Relaxed structures: Fm-3m CdF2(110) on Pm-3m SrTiO3(110)

3 cells of CdF2(110) on 3 of SrTiO3(110), with [1-1-2] along [1-11]; the film is strained by +2.6% and +2.6% in the plane and −2.7% along its normal. The learned potential PET-MAD placed the film on the substrate, for up to three pairs of terminations. DFT then relaxed up to 6 Å on each side of the interface, with the rest of the substrate held and the rest of the film rigid, and the same atoms of each slab alone.

The interface (30 Cd, 60 F, 63 O, 21 Sr and 21 Ti atoms), relaxed in r2SCAN+rVV10:
195
Lattice="3.902 5.5182 0 -7.804 5.5182 0 0 0 50.4" pbc="T T F"
O -5.85 4.438 6.748
O -1.948 4.438 6.748
O 1.954 4.438 6.748
O 0.002 2.602 7.654
O -3.9 8.12 7.654
O 0.002 8.12 7.654
Sr 0.002 0.075 7.83
Ti -1.95 3.034 7.777
Ti 1.952 3.034 7.777
Sr -3.901 5.593 7.83
Sr 0.001 5.593 7.83
Ti -1.95 8.552 7.777
O -5.852 6.721 9.067
O -1.95 6.721 9.067
O 1.952 6.721 9.067
O -1.952 3.964 9.327
O 1.951 3.964 9.327
O -1.952 9.482 9.327
Sr -3.901 2.793 10.6
Sr 0.001 2.793 10.6
O -3.902 5.501 10.562
O 0 5.502 10.562
Ti -5.851 5.583 10.554
Ti -1.949 5.583 10.554
Ti 1.953 5.583 10.554
Sr -3.901 8.312 10.6
O -3.902 11.02 10.562
O -1.951 1.38 11.947
O -5.853 4.139 11.947
O -1.951 4.139 11.947
O 1.951 4.139 11.947
O -5.853 6.898 11.947
O -1.951 6.898 11.947
Sr 0 0 13.326
O -3.902 2.759 13.326
Ti -1.951 2.759 13.326
O 0 2.759 13.326
Ti 1.951 2.759 13.326
Sr -3.902 5.518 13.326
Sr 0 5.518 13.326
O -3.902 8.277 13.326
Ti -1.951 8.277 13.326
O -1.951 1.38 14.706
O -5.853 4.139 14.706
O -1.951 4.139 14.706
O 1.951 4.139 14.706
O -5.853 6.898 14.706
O -1.951 6.898 14.706
O 0 0 16.086
Sr -3.902 2.759 16.086
Sr 0 2.759 16.086
Ti -5.853 5.518 16.086
O -3.902 5.518 16.086
Ti -1.951 5.518 16.086
O 0 5.518 16.086
Ti 1.951 5.518 16.086
Sr -3.902 8.277 16.086
O -1.951 1.38 17.465
O -5.853 4.139 17.465
O -1.951 4.139 17.465
O 1.951 4.139 17.465
O -5.853 6.898 17.465
O -1.951 6.898 17.465
Sr 0 0 18.845
O -3.902 2.759 18.845
Ti -1.951 2.759 18.845
O 0 2.759 18.845
Ti 1.951 2.759 18.845
Sr -3.902 5.518 18.845
Sr 0 5.518 18.845
O -3.902 8.277 18.845
Ti -1.951 8.277 18.845
O -1.941 4.083 20.238
O -5.859 6.84 20.195
O 1.956 6.813 20.157
O -1.942 6.857 20.198
O 1.962 4.059 20.278
O -1.958 9.602 20.268
Sr -3.923 2.784 21.604
Sr -0.02 2.78 21.55
O -3.907 5.461 21.569
O -0.005 5.476 21.643
Ti -5.854 5.563 21.595
Ti -1.967 5.581 21.609
Ti 1.935 5.579 21.612
Sr -3.891 8.325 21.62
O -3.87 11.011 21.634
O -1.924 1.418 22.827
O -1.996 4.156 22.99
O -5.731 6.944 22.954
O -2.036 6.888 22.961
O -5.848 4.167 23.099
O 2.007 4.215 23.116
O -0.001 2.676 24.142
O 0.035 8.067 24.245
Ti -1.983 2.838 24.283
Ti 1.815 2.871 24.35
Sr -3.916 5.649 24.305
Sr -7.713 5.514 24.383
Sr -0.142 5.532 24.441
Ti -1.881 8.404 24.493
O -3.881 8.342 24.625
F 2.065 6.639 25.404
F -5.871 6.719 25.573
O -1.877 3.99 25.68
F -2.053 6.748 25.66
O -5.42 3.99 25.843
O 1.677 3.866 25.948
Cd -4.359 8.083 26.833
Cd -3.518 3.791 26.989
F -3.806 10.42 27.064
F 0.133 7.043 27.21
Cd 1.845 5.531 27.267
F -4.112 5.94 27.604
Cd -6.139 5.22 28.512
F -5.987 7.574 28.585
F -0.944 1.2 28.727
F -1.948 4.463 28.686
Cd -1.393 6.779 28.745
F -3.172 8.237 28.697
Cd -0.059 3.182 28.902
F -4.641 3.558 28.912
F 0.53 5.281 29.02
F -5.135 5.645 30.536
F -3.808 10.222 30.464
Cd -3.236 4.144 30.61
F -2.573 6.412 30.601
F 0.059 7.331 30.611
Cd -4.468 7.886 30.551
F -1.312 2.797 30.725
F 1.448 3.648 30.684
Cd 2.013 5.985 30.673
F -0.576 0.958 32.449
Cd 0.063 3.251 32.448
F -4.5 3.709 32.448
F -1.876 4.637 32.449
Cd -6.44 5.091 32.448
F 0.703 5.548 32.448
Cd -1.237 6.93 32.448
F -5.8 7.388 32.448
F -3.177 8.315 32.449
F -1.248 2.789 34.298
F 1.375 3.717 34.299
Cd -3.188 4.171 34.298
F -5.128 5.556 34.299
Cd 2.014 6.011 34.298
F -2.549 6.468 34.298
F 0.075 7.396 34.299
Cd -4.489 7.85 34.298
F -3.849 10.147 34.298
F -0.576 0.958 36.149
Cd 0.063 3.251 36.147
F -4.5 3.709 36.148
F -1.876 4.637 36.149
Cd -6.44 5.091 36.147
F 0.703 5.548 36.148
Cd -1.237 6.93 36.147
F -5.8 7.388 36.148
F -3.177 8.315 36.149
F -1.248 2.789 37.998
F 1.375 3.717 37.999
Cd -3.188 4.171 37.998
F -5.128 5.556 37.999
Cd 2.014 6.011 37.998
F -2.549 6.468 37.998
F 0.075 7.396 37.999
Cd -4.489 7.85 37.998
F -3.849 10.147 37.998
F -0.577 0.955 39.845
Cd 0.063 3.251 39.807
F -4.5 3.709 39.843
F -1.878 4.634 39.845
Cd -6.44 5.091 39.807
F 0.703 5.549 39.843
Cd -1.237 6.93 39.807
F -5.8 7.388 39.843
F -3.178 8.313 39.845
F -1.28 2.777 41.635
F 1.409 3.728 41.637
F -5.094 5.567 41.637
F -2.581 6.456 41.635
F 0.108 7.406 41.637
F -3.882 10.134 41.635
Cd -3.188 4.171 41.778
Cd 2.015 6.011 41.778
Cd -4.489 7.85 41.778
Cd 0.062 3.253 43.357
Cd -6.441 5.092 43.357
Cd -1.239 6.932 43.357
F -0.49 0.986 43.552
F -4.588 3.68 43.551
F -1.791 4.665 43.552
F 0.615 5.519 43.551
F -5.888 7.359 43.551
F -3.092 8.343 43.552

The strained slab of Fm-3m CdF2(110) alone (30 Cd and 60 F atoms), relaxed in r2SCAN+rVV10:
90
Lattice="3.902 5.5182 0 -7.804 5.5182 0 0 0 30.24" pbc="T T F"
F -1.287 2.818 6.808
F 1.514 3.808 6.812
F -4.989 5.645 6.811
F -2.588 6.498 6.809
F 0.213 7.485 6.811
F -3.888 10.175 6.808
Cd -3.138 4.232 6.992
Cd 2.065 6.072 6.99
Cd -4.44 7.911 6.992
Cd 0.112 3.312 8.582
Cd -6.392 5.151 8.583
Cd -1.188 6.991 8.582
F -0.495 1.029 8.706
F -4.482 3.757 8.706
F -1.796 4.708 8.708
F 0.722 5.596 8.704
F -5.784 7.436 8.706
F -3.097 8.385 8.706
F -1.2 2.849 10.497
F 1.422 3.776 10.496
Cd -3.14 4.232 10.536
F -5.081 5.613 10.496
Cd 2.062 6.072 10.536
F -2.501 6.527 10.496
F 0.121 7.455 10.497
Cd -4.441 7.91 10.536
F -3.803 10.206 10.498
F -0.528 1.017 12.347
Cd 0.111 3.31 12.345
F -4.452 3.768 12.346
F -1.829 4.695 12.347
Cd -6.392 5.15 12.345
F 0.751 5.607 12.346
Cd -1.189 6.989 12.345
F -5.753 7.446 12.346
F -3.129 8.374 12.347
F -1.2 2.848 14.195
F 1.423 3.776 14.197
Cd -3.14 4.23 14.195
F -5.08 5.615 14.197
Cd 2.062 6.069 14.195
F -2.501 6.527 14.195
F 0.122 7.454 14.197
Cd -4.441 7.909 14.195
F -3.802 10.206 14.195
F -0.528 1.017 16.047
Cd 0.111 3.31 16.045
F -4.452 3.768 16.046
F -1.829 4.695 16.047
Cd -6.392 5.15 16.045
F 0.751 5.607 16.046
Cd -1.189 6.989 16.045
F -5.753 7.446 16.046
F -3.129 8.374 16.047
F -1.2 2.848 17.895
F 1.423 3.776 17.896
Cd -3.14 4.23 17.895
F -5.08 5.615 17.896
Cd 2.062 6.069 17.895
F -2.501 6.527 17.895
F 0.122 7.454 17.896
Cd -4.441 7.909 17.895
F -3.802 10.206 17.895
F -0.529 1.014 19.743
Cd 0.111 3.31 19.705
F -4.452 3.768 19.741
F -1.83 4.693 19.743
Cd -6.392 5.15 19.705
F 0.751 5.608 19.741
Cd -1.189 6.989 19.705
F -5.753 7.447 19.741
F -3.131 8.371 19.743
F -1.233 2.836 21.532
F 1.457 3.786 21.535
F -5.046 5.626 21.535
F -2.533 6.514 21.532
F 0.156 7.465 21.535
F -3.834 10.193 21.532
Cd -3.14 4.23 21.676
Cd 2.062 6.069 21.676
Cd -4.441 7.909 21.676
Cd 0.11 3.312 23.254
Cd -6.393 5.151 23.254
Cd -1.191 6.99 23.254
F -0.443 1.044 23.45
F -4.54 3.739 23.449
F -1.743 4.723 23.45
F 0.663 5.578 23.449
F -5.841 7.417 23.449
F -3.044 8.402 23.45
